Relaxed point defects in CaPtO3 (Cmcm)

Each is one defect in a periodic cell, named by the atoms that it adds and removes. Nearby atoms may have rearranged, and its site needn't be the most stable one. Unless it was free, the lattice is the bulk crystal's, which may come from another functional.

O in place of one Ca atom (Ca15O49Pt16, charge -3, atomic moments summing to 0.9 μB), loosely relaxed in r2SCAN:
80
Lattice="6.2832 0 -7.3502 -6.2832 0 -7.3502 0 9.8912 0" pbc="T T T"
O -0.005 6.306 -14.384
O -0.628 2.179 -13.315
O 1.464 4.234 -12.877
O 0.036 9.056 -12.869
O -0.009 6.279 -11.362
O -1.636 1.187 -11.29
O 1.59 1.237 -11.306
Pt 3.157 0.002 -10.996
Pt -1.579 5.017 -11.01
Pt 1.537 4.98 -11.025
Pt -3.158 9.84 -10.992
Pt -0.001 9.889 -11.037
O -3.123 3.701 -10.664
O 3.091 3.683 -10.677
O -1.568 8.58 -10.68
O 1.586 8.616 -10.671
O -0.028 3.773 -10.58
O -3.13 0.787 -9.172
O -0.007 0.793 -9.188
O 3.202 0.851 -9.153
Ca -4.703 2.478 -9.154
Ca -1.558 2.47 -9.211
Ca 1.57 2.452 -9.182
O 1.573 5.763 -9.163
Ca -3.144 7.412 -9.184
Ca -0.034 7.4 -9.195
O -1.594 5.745 -9.132
Ca 3.099 7.486 -9.114
O -0.001 3.62 -7.672
O -3.205 3.676 -7.703
O 3.188 3.691 -7.714
O 1.355 8.409 -7.716
O -4.627 8.517 -7.694
O -1.553 8.532 -7.696
O 4.75 8.662 -7.684
Pt -4.741 5.003 -7.368
Pt 4.717 5.029 -7.378
Pt -3.093 9.844 -7.35
Pt -0.014 9.841 -7.36
Pt -6.18 9.867 -7.363
Pt 3.152 0.025 -7.307
Pt -1.592 4.888 -7.317
Pt 1.568 4.91 -7.336
O -4.604 1.205 -7.059
O 1.526 1.235 -7.003
O -1.57 1.272 -7.012
O 5.137 1.467 -7.042
O -0.024 6.126 -6.959
O -3.118 6.201 -6.964
O 3.101 6.236 -6.989
Ca -0.013 2.408 -5.535
Ca -3.47 2.485 -5.515
Ca 3.412 2.505 -5.482
O -1.648 4.029 -5.504
O 1.598 4.054 -5.515
O 4.629 4.362 -5.512
Ca -4.7 7.405 -5.504
Ca -1.574 7.386 -5.511
Ca 1.554 7.412 -5.544
Ca 4.709 7.444 -5.533
O -3.122 9.05 -5.488
O -0.029 9.05 -5.508
O 3.115 9.046 -5.491
O -0.019 6.178 -4.059
O 1.584 1.249 -4
O -1.567 1.275 -4.01
O -3.142 6.226 -4.035
O 3.101 6.251 -4.023
Pt -1.6 4.925 -3.702
Pt 1.565 4.931 -3.701
Pt 0 9.881 -3.674
O -0.009 3.644 -3.388
O -1.555 8.6 -3.316
O 1.515 8.566 -3.323
O 0.031 0.813 -1.851
Ca -1.54 2.524 -1.883
O -1.604 5.806 -1.889
O 1.562 5.789 -1.878
Ca -0.017 7.449 -1.843
O -0.008 3.858 -0.564

O in place of one Pt atom (Ca16O49Pt15, charge -2), loosely relaxed in r2SCAN:
80
Lattice="6.2832 0 -7.3502 -6.2832 0 -7.3502 0 9.8912 0" pbc="T T T"
O 0 6.211 -14.308
Ca 0 1.733 -13.283
O -1.515 4.073 -12.855
O 1.516 4.074 -12.856
O -0.001 9.212 -12.818
O -1.557 1.238 -11.354
O 1.558 1.238 -11.354
O 0 6.213 -11.389
Pt -1.556 4.934 -11.047
Pt 1.556 4.935 -11.046
Pt 0 9.86 -10.961
O -3.14 3.676 -10.65
O -1.59 8.6 -10.664
O 1.59 8.6 -10.664
O 0 3.694 -10.624
O 3.14 3.676 -10.65
O -3.106 0.818 -9.203
O 3.105 0.816 -9.201
Ca -1.55 2.497 -9.187
Ca 1.552 2.497 -9.185
O -4.73 5.782 -9.16
O -1.559 5.751 -9.189
O 1.557 5.75 -9.188
O 4.727 5.781 -9.159
Ca -3.118 7.397 -9.223
Ca -0.001 7.415 -9.169
Ca 3.117 7.396 -9.223
O 0.001 0.846 -9.127
Ca -4.66 2.507 -9.126
Ca 4.662 2.504 -9.124
O -3.121 3.709 -7.693
O -0.001 3.685 -7.683
O 3.121 3.708 -7.693
O -4.446 8.531 -7.729
O 4.444 8.524 -7.728
O -1.526 8.574 -7.7
O 1.526 8.572 -7.699
Pt -3.091 0.004 -7.364
Pt 3.091 0.001 -7.363
Pt 0.001 0.001 -7.327
Pt -4.717 4.938 -7.313
Pt 4.717 4.937 -7.313
Pt -1.569 4.959 -7.339
Pt 1.569 4.958 -7.339
O -4.396 1.428 -7.053
O 4.397 1.423 -7.053
O -1.536 1.307 -6.976
O 1.538 1.307 -6.976
O -3.144 6.207 -6.978
O 0 6.227 -6.981
O 3.144 6.204 -6.977
Ca -4.753 7.556 -5.564
Ca 4.753 7.555 -5.565
Ca -3.157 2.498 -5.476
Ca 0.001 2.484 -5.517
Ca 3.158 2.497 -5.478
O -1.564 4.146 -5.494
O 1.566 4.146 -5.493
Ca -1.581 7.381 -5.512
Ca 1.581 7.379 -5.513
O 0.002 9.031 -5.511
O -3.08 9.088 -5.515
O 3.081 9.087 -5.515
O -1.567 1.277 -4.012
O 1.569 1.277 -4.013
O -3.142 6.211 -4.04
O 0 6.219 -3.999
O 3.143 6.21 -4.04
Pt -3.14 9.886 -3.675
Pt 0.001 9.878 -3.717
Pt 3.14 9.886 -3.675
Pt -1.569 4.956 -3.646
Pt 1.569 4.955 -3.646
O 0 3.671 -3.292
O -1.554 8.615 -3.339
O 1.555 8.614 -3.339
O 0.004 0.784 -1.887
Ca -0.003 7.543 -1.663
O 0.006 9.746 -0.842
O 0 3.66 -0.358

O in place of one Pt atom (Ca16O49Pt15, charge -4), loosely relaxed in r2SCAN:
80
Lattice="6.2832 0 -7.3502 -6.2832 0 -7.3502 0 9.8912 0" pbc="T T T"
O 0.003 6.219 -14.295
Ca 0.025 1.376 -13.488
O -1.54 4.115 -12.847
O 1.526 4.13 -12.848
O 0.01 9.109 -12.796
O -1.563 1.208 -11.382
O 1.525 1.229 -11.36
O -0.011 6.226 -11.374
Pt -1.571 4.942 -11.031
Pt 1.549 4.958 -11.027
Pt -0.012 9.842 -10.958
Pt 3.123 9.886 -11.035
O -1.608 8.583 -10.664
O -3.144 3.674 -10.628
O -0.008 3.721 -10.594
O 3.124 3.708 -10.61
O 1.584 8.594 -10.638
O -3.055 0.775 -9.189
O 3.047 0.83 -9.214
O -0.024 0.852 -9.151
Ca -1.592 2.499 -9.179
Ca 1.512 2.497 -9.186
O -1.565 5.745 -9.175
O 1.571 5.759 -9.166
Ca -3.138 7.391 -9.194
Ca 0.005 7.4 -9.169
Ca 3.159 7.411 -9.189
Ca 4.583 2.576 -9.092
Ca -4.762 2.272 -9.023
O -3.133 3.705 -7.695
O 0.008 3.664 -7.683
O 3.115 3.723 -7.675
O -1.492 8.511 -7.721
O 1.533 8.529 -7.72
O 4.45 8.477 -7.703
O -4.37 8.384 -7.628
Pt 0.014 9.864 -7.361
Pt 3.069 9.887 -7.38
Pt -4.72 4.946 -7.333
Pt -1.567 4.935 -7.336
Pt 1.567 4.949 -7.324
Pt 4.724 4.957 -7.314
Pt -3.029 9.847 -7.338
O 4.356 1.457 -7.067
O -1.488 1.305 -7.004
O 1.514 1.316 -6.999
O -3.116 6.173 -6.977
O 0 6.208 -6.977
O 3.129 6.197 -6.969
O -4.232 1.443 -6.911
Ca 4.726 7.53 -5.584
O 0.032 8.969 -5.569
Ca 0.004 2.477 -5.531
Ca 3.191 2.495 -5.469
O 1.572 4.131 -5.481
O -1.547 4.152 -5.482
Ca -1.564 7.356 -5.519
Ca 1.587 7.356 -5.505
Ca -4.715 7.495 -5.541
O -3.051 9.051 -5.498
O 3.065 9.081 -5.524
Ca -3.167 2.557 -5.41
O -1.622 1.269 -4.129
O 1.566 1.279 -4.035
O -3.144 6.227 -4.028
O 0.003 6.198 -4.039
O 3.132 6.211 -4.032
Pt -0.041 0.006 -3.803
Pt 3.121 9.874 -3.679
Pt 1.559 4.947 -3.624
Pt -1.559 4.972 -3.629
O -1.568 8.631 -3.368
O -0.013 3.683 -3.286
O 1.514 8.638 -3.34
O -0.327 0.922 -2.099
O -1.516 5.813 -1.804
O 1.519 5.807 -1.813
Ca 0.04 7.915 -1.433
O 0.429 0.338 -1.016
O -0.004 3.673 -0.36

O in place of one Pt atom (Ca16O49Pt15, charge -3, atomic moments summing to 0.9 μB), loosely relaxed in r2SCAN:
80
Lattice="6.2832 0 -7.3502 -6.2832 0 -7.3502 0 9.8912 0" pbc="T T T"
O 0.001 6.203 -14.289
Ca 0 1.535 -13.4
O -1.519 4.092 -12.852
O 1.523 4.093 -12.852
O 0.001 9.165 -12.81
O -1.551 1.225 -11.372
O 1.551 1.226 -11.372
O 0.001 6.219 -11.382
Pt -1.556 4.938 -11.038
Pt 1.557 4.938 -11.038
Pt 0 9.847 -10.956
O -1.596 8.596 -10.66
O 1.596 8.595 -10.661
O -3.137 3.681 -10.644
O 0 3.706 -10.614
O 3.137 3.681 -10.644
O -3.098 0.812 -9.208
O 3.094 0.812 -9.208
Ca -1.55 2.49 -9.184
Ca 1.549 2.49 -9.184
O -1.562 5.751 -9.18
O 1.559 5.752 -9.18
Ca -3.128 7.4 -9.202
Ca -0.001 7.41 -9.165
Ca 3.128 7.4 -9.203
O -0.002 0.841 -9.131
Ca -4.645 2.518 -9.124
Ca 4.644 2.519 -9.124
O -3.118 3.716 -7.698
O 0 3.674 -7.687
O 3.118 3.717 -7.698
O -4.43 8.457 -7.697
O -1.511 8.545 -7.697
O 1.511 8.544 -7.696
O 4.431 8.458 -7.699
Pt -3.073 9.879 -7.369
Pt 3.074 9.878 -7.369
Pt -4.717 4.94 -7.317
Pt -1.566 4.949 -7.335
Pt 1.567 4.95 -7.335
Pt 4.718 4.94 -7.316
Pt 0 9.885 -7.328
O -4.359 1.443 -7.073
O 4.358 1.443 -7.073
O -1.522 1.319 -6.99
O 1.523 1.318 -6.989
O -3.13 6.188 -6.97
O 0 6.214 -6.97
O 3.131 6.189 -6.969
Ca -4.735 7.535 -5.568
Ca 4.736 7.534 -5.568
Ca -3.172 2.497 -5.481
Ca 0.001 2.482 -5.529
Ca 3.173 2.497 -5.481
O -1.566 4.142 -5.489
O 1.57 4.142 -5.489
Ca -1.576 7.379 -5.51
Ca 1.578 7.378 -5.511
O 0.003 9.02 -5.508
O -3.066 9.081 -5.516
O 3.07 9.081 -5.516
O -1.58 1.289 -4.032
O 1.581 1.289 -4.032
O -3.139 6.217 -4.035
O 0.001 6.213 -4.012
O 3.14 6.216 -4.036
Pt 0 0.02 -3.731
Pt -3.138 9.886 -3.68
Pt 3.138 9.886 -3.68
Pt -1.565 4.96 -3.641
Pt 1.565 4.959 -3.641
O 0 3.675 -3.292
O -1.542 8.635 -3.33
O 1.542 8.634 -3.329
O -0.003 0.896 -1.93
O -1.534 5.796 -1.81
O 1.53 5.795 -1.811
Ca 0 7.652 -1.556
O 0.002 0.026 -0.842
O 0 3.668 -0.363

Ca in place of one O atom (Ca17O47Pt16, charge +2), loosely relaxed in r2SCAN:
80
Lattice="6.2832 0 -7.3502 -6.2832 0 -7.3502 0 9.8912 0" pbc="T T T"
O -0.002 6.248 -14.362
Ca -0.001 2.526 -13.728
O 0 9.023 -12.882
O -1.405 4.101 -12.778
O 1.406 4.103 -12.779
O -1.575 1.254 -11.41
O 1.572 1.257 -11.409
O -0.001 6.333 -11.305
Ca -0.003 2.749 -11.193
Pt 0 9.858 -11.058
Pt -1.472 5.04 -10.937
Pt 1.47 5.04 -10.939
O -1.575 8.626 -10.689
O 1.572 8.625 -10.688
O -3.067 3.713 -10.619
O 3.064 3.712 -10.619
O -3.163 0.782 -9.198
O 3.155 0.783 -9.198
O -0.003 0.927 -9.246
O -4.673 5.786 -9.162
O 4.668 5.785 -9.162
Ca -3.144 7.462 -9.194
Ca 3.14 7.462 -9.194
O -1.565 5.848 -9.126
O 1.559 5.846 -9.126
Ca -0.001 7.498 -9.128
Ca -1.734 2.449 -8.862
Ca 1.73 2.45 -8.864
O -0.002 3.718 -7.779
O -4.7 8.589 -7.712
O -1.552 8.642 -7.697
O 1.548 8.645 -7.696
O 4.696 8.587 -7.712
O -3.181 3.695 -7.633
O 3.178 3.694 -7.633
Pt -3.137 9.86 -7.35
Pt 3.136 9.861 -7.351
Pt -0.003 0.038 -7.347
Pt -4.723 4.98 -7.34
Pt -1.578 4.972 -7.321
Pt 1.576 4.971 -7.32
Pt 4.72 4.978 -7.341
O -4.692 1.21 -7.049
O 4.689 1.212 -7.05
O -0.001 6.22 -6.969
O -1.596 1.261 -6.929
O 1.592 1.261 -6.931
O -3.149 6.201 -6.923
O 3.147 6.2 -6.923
Ca -0.001 2.487 -5.491
O -1.584 4.137 -5.492
O 1.584 4.137 -5.492
Ca -4.697 7.402 -5.504
Ca -1.56 7.411 -5.493
Ca 1.558 7.412 -5.494
Ca 4.694 7.403 -5.503
O -3.139 9.058 -5.52
O -0.001 9.087 -5.537
O 3.139 9.06 -5.52
Ca -3.169 2.515 -5.449
Ca 3.167 2.515 -5.449
O -1.58 1.272 -4.046
O 1.577 1.273 -4.048
O -3.077 6.246 -3.987
O -0.001 6.188 -3.998
O 3.073 6.247 -3.987
Pt -0.001 0.011 -3.698
Pt -3.137 9.882 -3.695
Pt 3.131 9.882 -3.695
Pt -1.59 4.943 -3.647
Pt 1.587 4.943 -3.647
O -0.002 3.649 -3.373
O -1.568 8.639 -3.346
O 1.564 8.638 -3.346
Ca -1.579 2.47 -1.993
Ca 1.575 2.47 -1.994
Ca -0.002 7.408 -1.862
O -0.003 0.803 -1.847
O -0.001 3.839 -0.666
Pt -0.004 9.823 -0.031

Ca in place of one O atom (Ca17O47Pt16, charge +4), loosely relaxed in r2SCAN:
80
Lattice="6.2832 0 -7.3502 -6.2832 0 -7.3502 0 9.8912 0" pbc="T T T"
O -0.008 6.22 -14.363
Ca 0.049 2.598 -12.863
Ca -1.242 9.61 -12.864
O -0.008 6.219 -11.363
O -1.514 1.273 -11.299
O 1.622 1.27 -11.319
Pt -3.165 0.005 -10.955
Pt -1.573 4.921 -10.981
Pt 1.575 4.957 -11.017
Pt 0.147 0.035 -10.743
O -3.151 3.672 -10.677
O 0.013 3.68 -10.671
O 3.138 3.698 -10.695
O -1.51 8.628 -10.685
O 1.612 8.639 -10.672
O -3.129 0.837 -9.161
O 3.153 0.838 -9.216
Ca 1.585 2.561 -9.168
Ca 4.667 2.58 -9.232
O -1.578 5.736 -9.167
O 1.569 5.74 -9.184
Ca -3.13 7.388 -9.184
Ca -0.01 7.361 -9.152
Ca 3.153 7.389 -9.192
Ca -1.616 2.58 -9.144
O -0.066 0.973 -9.017
O 1.553 8.663 -7.76
O -3.146 3.699 -7.682
O -0.017 3.69 -7.685
O 3.132 3.674 -7.7
O -4.671 8.641 -7.705
O -1.539 8.633 -7.692
O 4.773 8.628 -7.692
Pt 3.12 0.005 -7.422
Pt 1.554 4.942 -7.354
Pt 4.712 4.921 -7.396
Pt -4.71 4.957 -7.359
Pt -3.093 -0.001 -7.342
Pt 0.005 0.017 -7.322
Pt -1.575 4.958 -7.33
O -4.661 1.27 -7.058
O 4.769 1.274 -7.077
O 1.593 1.274 -7.008
O -3.15 6.233 -6.999
O 0 6.219 -6.995
O 3.124 6.192 -7.036
O -1.57 1.26 -6.949
Ca -3.12 2.501 -5.513
Ca -0.007 2.498 -5.513
Ca 3.109 2.547 -5.513
O -4.683 4.182 -5.513
O -1.565 4.152 -5.513
O 1.551 4.16 -5.513
O 4.712 4.168 -5.513
Ca 4.591 6.938 -5.513
Ca -4.657 7.283 -5.513
Ca -1.575 7.413 -5.513
Ca 1.507 7.365 -5.513
O 3.033 9.032 -5.513
O -3.2 9.079 -5.513
O 0.004 9.077 -5.513
O -1.571 1.259 -4.077
O 1.593 1.274 -4.018
O -3.15 6.235 -4.027
O 0.001 6.217 -4.03
O 3.125 6.193 -3.99
Pt -3.095 -0.001 -3.684
Pt 0.006 0.017 -3.704
Pt 1.556 4.941 -3.673
Pt -1.577 4.958 -3.696
O -0.017 3.691 -3.343
O -1.539 8.634 -3.336
O 1.553 8.662 -3.267
O -0.066 0.973 -2.01
Ca 1.585 2.56 -1.859
O -1.579 5.736 -1.859
Ca -0.01 7.362 -1.873
O 1.569 5.74 -1.842
O 0.013 3.679 -0.356
Pt 0.146 0.036 -0.284

Ca in place of one O atom (Ca17O47Pt16, charge -2), loosely relaxed in r2SCAN:
80
Lattice="6.2832 0 -7.3502 -6.2832 0 -7.3502 0 9.8912 0" pbc="T T T"
Pt 0 9.855 -14.692
O -0.002 6.244 -14.311
Ca 0 2.39 -12.939
O -1.511 4.025 -12.89
O 1.512 4.026 -12.888
O 0.001 9.035 -12.854
Ca -1.59 7.34 -12.749
Ca 1.593 7.339 -12.747
O -1.56 1.291 -11.363
O 1.56 1.29 -11.363
O -0.001 6.066 -11.305
Pt -1.695 4.831 -11.091
Pt 1.694 4.833 -11.09
Pt -0.001 0.011 -11.038
O -3.267 3.645 -10.704
O 3.265 3.646 -10.703
O -1.569 8.635 -10.662
O 1.569 8.636 -10.662
Ca 0.001 4.762 -9.266
O -3.226 0.772 -9.188
O 3.225 0.773 -9.187
O 0 0.853 -9.206
O -1.847 5.762 -9.216
O 1.844 5.77 -9.215
Ca -3.241 7.448 -9.234
Ca 3.244 7.45 -9.237
Ca 0.002 7.579 -9.195
Ca -1.723 2.362 -9.096
Ca 1.724 2.364 -9.097
O 0.002 3.42 -7.654
O -3.303 3.583 -7.691
O 3.3 3.578 -7.691
O -4.718 8.59 -7.686
O -1.549 8.628 -7.733
O 1.55 8.626 -7.731
O 4.72 8.595 -7.69
Pt 0.001 0.028 -7.35
Pt -4.783 4.931 -7.348
Pt -1.745 4.938 -7.307
Pt 1.744 4.946 -7.307
Pt 4.782 4.928 -7.349
Pt -3.154 9.856 -7.342
Pt 3.156 9.859 -7.341
O -0.007 6.13 -7.162
O -4.708 1.225 -6.978
O 4.707 1.229 -6.981
O -1.594 1.257 -6.989
O 1.596 1.256 -6.987
O -3.343 6.298 -6.981
O 3.347 6.295 -6.976
Ca -1.535 7.407 -5.613
Ca 1.536 7.407 -5.612
Ca -3.145 2.46 -5.519
Ca 0.001 2.518 -5.517
Ca 3.144 2.461 -5.52
O -1.597 4.137 -5.502
O 1.598 4.141 -5.504
O -3.142 9.061 -5.514
O 0.001 9.119 -5.521
O 3.144 9.062 -5.513
O 0 6.294 -4.064
O -2.827 6.494 -4.065
O 2.829 6.494 -4.062
O -1.593 1.296 -4.049
O 1.594 1.293 -4.049
Pt -3.128 0.007 -3.692
Pt 3.13 0.006 -3.692
Pt 0 0.056 -3.687
Pt -1.526 4.995 -3.685
Pt 1.526 4.995 -3.685
O 0 3.62 -3.337
O -1.533 8.693 -3.338
O 1.534 8.693 -3.339
Ca -1.525 2.503 -1.872
Ca 1.526 2.503 -1.872
O 0 0.812 -1.826
O -1.485 5.777 -1.828
O 1.482 5.777 -1.828
Ca 0.001 7.467 -1.844
O 0.001 3.594 -0.377

Ca in place of one O atom (Ca17O47Pt16, charge -4), loosely relaxed in r2SCAN:
80
Lattice="6.2832 0 -7.3502 -6.2832 0 -7.3502 0 9.8912 0" pbc="T T T"
O 0.038 6.093 -14.328
Ca 0.018 2.405 -12.863
O 1.548 4.091 -12.863
Ca 1.525 7.523 -12.865
Ca -1.349 9.522 -12.864
O 0.039 6.096 -11.396
O -1.47 1.204 -11.317
O 1.686 1.364 -11.344
Pt -1.567 4.87 -11.001
Pt 1.597 4.911 -11.025
O -1.072 8.254 -10.964
Pt 0.231 9.816 -10.991
O 0.017 3.628 -10.676
O -3.19 3.66 -10.682
O 1.756 8.533 -10.686
O 3.205 3.704 -10.645
Ca -3.058 7.507 -9.298
O -3.152 0.847 -9.17
O 3.13 0.847 -9.207
Ca -1.591 2.465 -9.194
Ca 4.691 2.465 -9.183
O -4.656 5.78 -9.174
O -1.535 5.787 -9.215
O 1.627 5.781 -9.202
Ca 0.07 7.475 -9.196
Ca 1.537 2.453 -9.108
Ca 3.224 7.505 -9.08
O -0.052 0.983 -9.004
O -1.552 8.607 -7.755
O -3.078 3.705 -7.732
O 3.093 3.661 -7.695
O -0.051 3.789 -7.733
O -4.526 8.535 -7.692
O 1.459 8.712 -7.737
Pt -3.079 0.025 -7.351
Pt -4.688 4.909 -7.352
Pt 4.717 4.869 -7.375
Pt -1.587 5.026 -7.369
Pt 1.548 4.972 -7.361
O 5.219 8.252 -7.407
Pt -6.05 9.819 -7.386
Pt 3.078 9.874 -7.429
Pt -0.042 0.117 -7.272
O 4.813 1.205 -7.06
O -4.596 1.367 -7.034
O -1.626 1.369 -6.951
O -3.187 6.249 -6.997
O 3.146 6.176 -7.004
O 0.006 6.279 -7.009
O 1.244 1.615 -6.907
Ca 2.937 2.366 -5.514
Ca -3.155 2.481 -5.513
Ca -0.154 2.606 -5.512
O 4.661 4.035 -5.513
O 1.518 4.188 -5.513
O -1.68 4.27 -5.513
Ca 4.674 6.941 -5.512
Ca -1.606 7.419 -5.513
Ca 1.475 7.43 -5.512
O -0.072 9.013 -5.513
O 2.915 9.022 -5.514
O -3.108 9.082 -5.514
O -1.627 1.368 -4.075
O 1.246 1.612 -4.12
O 3.145 6.177 -4.022
O -3.185 6.251 -4.029
O 0.006 6.278 -4.016
Pt -0.043 0.116 -3.754
Pt -3.08 0.024 -3.676
Pt -1.588 5.026 -3.657
Pt 1.55 4.971 -3.664
Pt 3.077 9.874 -3.598
O -0.051 3.788 -3.294
O -1.553 8.608 -3.271
O 1.458 8.712 -3.291
O -0.053 0.984 -2.023
Ca 1.538 2.453 -1.918
O -1.534 5.786 -1.811
Ca 0.07 7.475 -1.83
O 0.016 3.626 -0.351

Ca in place of one O atom (Ca17O47Pt16, charge +1, atomic moments summing to 0.9 μB), loosely relaxed in r2SCAN:
80
Lattice="6.2832 0 -7.3502 -6.2832 0 -7.3502 0 9.8912 0" pbc="T T T"
O -0.002 6.239 -14.351
Ca -0.002 2.509 -13.735
O 0 9 -12.871
O -1.417 4.064 -12.782
O 1.417 4.065 -12.783
Ca -1.601 7.358 -12.792
Ca 1.598 7.357 -12.793
O -1.574 1.264 -11.406
O 1.571 1.264 -11.405
O -0.001 6.245 -11.296
Ca -0.002 2.798 -11.226
Pt -0.002 9.868 -11.057
Pt -1.522 4.965 -10.919
Pt 1.521 4.965 -10.92
O -1.572 8.632 -10.68
O 1.569 8.633 -10.68
O -3.133 3.712 -10.621
O 3.131 3.711 -10.621
O -3.164 0.788 -9.197
O 3.158 0.789 -9.198
O -0.003 0.934 -9.249
O -4.694 5.794 -9.153
O 4.689 5.794 -9.153
Ca -3.15 7.449 -9.217
Ca -0.001 7.439 -9.161
Ca 3.147 7.448 -9.218
O -1.597 5.815 -9.127
O 1.591 5.813 -9.128
Ca -1.731 2.463 -8.889
Ca 1.727 2.464 -8.89
O -0.002 3.713 -7.767
O -4.697 8.576 -7.702
O -1.547 8.641 -7.71
O 1.542 8.642 -7.71
O 4.692 8.576 -7.702
O -3.178 3.687 -7.634
O 3.175 3.687 -7.633
Pt -0.002 0.041 -7.362
Pt -3.137 9.854 -7.354
Pt 3.133 9.855 -7.355
Pt -4.725 4.971 -7.338
Pt -1.582 4.97 -7.314
Pt 1.579 4.969 -7.314
Pt 4.722 4.971 -7.338
O -4.691 1.195 -7.038
O 4.687 1.196 -7.04
O -0.001 6.22 -6.982
O -1.597 1.266 -6.945
O 1.593 1.267 -6.946
O -3.156 6.196 -6.925
O 3.154 6.195 -6.925
Ca -0.001 2.493 -5.493
O -1.574 4.144 -5.485
O 1.574 4.144 -5.484
Ca -1.551 7.43 -5.502
Ca 1.548 7.43 -5.504
O -3.148 9.061 -5.521
O -0.001 9.119 -5.538
O 3.148 9.062 -5.521
Ca -3.157 2.514 -5.448
Ca 3.155 2.513 -5.448
O -1.589 1.287 -4.051
O 1.587 1.287 -4.051
O -0.001 6.23 -4.005
O -2.96 6.367 -4.007
O 2.957 6.368 -4.006
Pt -0.001 0.036 -3.693
Pt -3.136 9.89 -3.695
Pt 3.133 9.889 -3.695
Pt -1.565 4.97 -3.65
Pt 1.563 4.971 -3.649
O -0.002 3.628 -3.367
O -1.554 8.67 -3.339
O 1.55 8.67 -3.339
Ca -1.573 2.482 -1.997
Ca 1.57 2.482 -1.997
Ca -0.002 7.424 -1.862
O -0.003 0.807 -1.832
O -0.002 3.829 -0.663
Pt -0.002 9.805 -0.02

Ca in place of one O atom (Ca17O47Pt16, charge +3, atomic moments summing to 0.8 μB), loosely relaxed in r2SCAN:
80
Lattice="6.2832 0 -7.3502 -6.2832 0 -7.3502 0 9.8912 0" pbc="T T T"
O -0.008 6.22 -14.36
Ca 0.052 2.586 -12.863
Ca -1.274 9.615 -12.863
O -0.008 6.22 -11.365
O -1.525 1.282 -11.305
O 1.626 1.278 -11.324
Pt -3.173 0.006 -10.956
Pt -1.572 4.922 -10.981
Pt 1.576 4.957 -11.021
Pt 0.144 0.027 -10.795
O -3.15 3.671 -10.673
O 0.013 3.68 -10.671
O 3.139 3.698 -10.691
O -1.519 8.621 -10.701
O 1.621 8.627 -10.678
O -3.129 0.841 -9.164
O 3.154 0.841 -9.213
Ca 1.584 2.552 -9.172
O -1.578 5.746 -9.17
O 1.571 5.753 -9.187
Ca -3.132 7.398 -9.182
Ca -0.008 7.376 -9.16
Ca 3.152 7.398 -9.194
Ca -1.604 2.564 -9.146
O -0.048 0.965 -9.026
O 1.552 8.658 -7.757
O -3.144 3.698 -7.686
O -0.016 3.691 -7.686
O 3.133 3.672 -7.704
O -4.662 8.627 -7.699
O -1.538 8.631 -7.692
O 4.763 8.622 -7.676
Pt 3.11 0.006 -7.42
Pt 1.555 4.943 -7.356
Pt 4.711 4.922 -7.395
Pt -4.708 4.957 -7.356
Pt -3.093 0.001 -7.343
Pt 0.004 0.019 -7.316
Pt -1.576 4.959 -7.333
O -4.657 1.279 -7.052
O 4.758 1.282 -7.07
O -1.567 1.267 -6.951
O 1.589 1.28 -7.007
O -3.15 6.236 -6.997
O 0 6.22 -7
O 3.126 6.193 -7.033
Ca -3.118 2.493 -5.514
Ca -0.008 2.499 -5.513
Ca 3.111 2.544 -5.513
O -1.57 4.147 -5.513
O -4.68 4.17 -5.513
O 1.557 4.152 -5.513
O 4.711 4.161 -5.513
Ca 4.597 6.947 -5.513
Ca -4.666 7.319 -5.514
Ca -1.576 7.41 -5.513
Ca 1.504 7.355 -5.513
O 0.006 9.049 -5.513
O 3.005 9.03 -5.514
O -3.182 9.074 -5.513
O -1.568 1.268 -4.075
O 1.589 1.279 -4.02
O -3.151 6.237 -4.029
O 0 6.219 -4.025
O 3.127 6.194 -3.993
Pt -3.092 0.001 -3.684
Pt 0.003 0.02 -3.71
Pt 1.556 4.943 -3.67
Pt -1.577 4.959 -3.693
O -0.016 3.691 -3.342
O -1.538 8.631 -3.335
O 1.551 8.658 -3.271
O -0.048 0.964 -2
Ca -1.604 2.564 -1.88
Ca 1.584 2.552 -1.854
O -1.578 5.746 -1.856
Ca -0.007 7.377 -1.865
O 1.571 5.753 -1.839
O 0.012 3.679 -0.356
Pt 0.144 0.026 -0.229
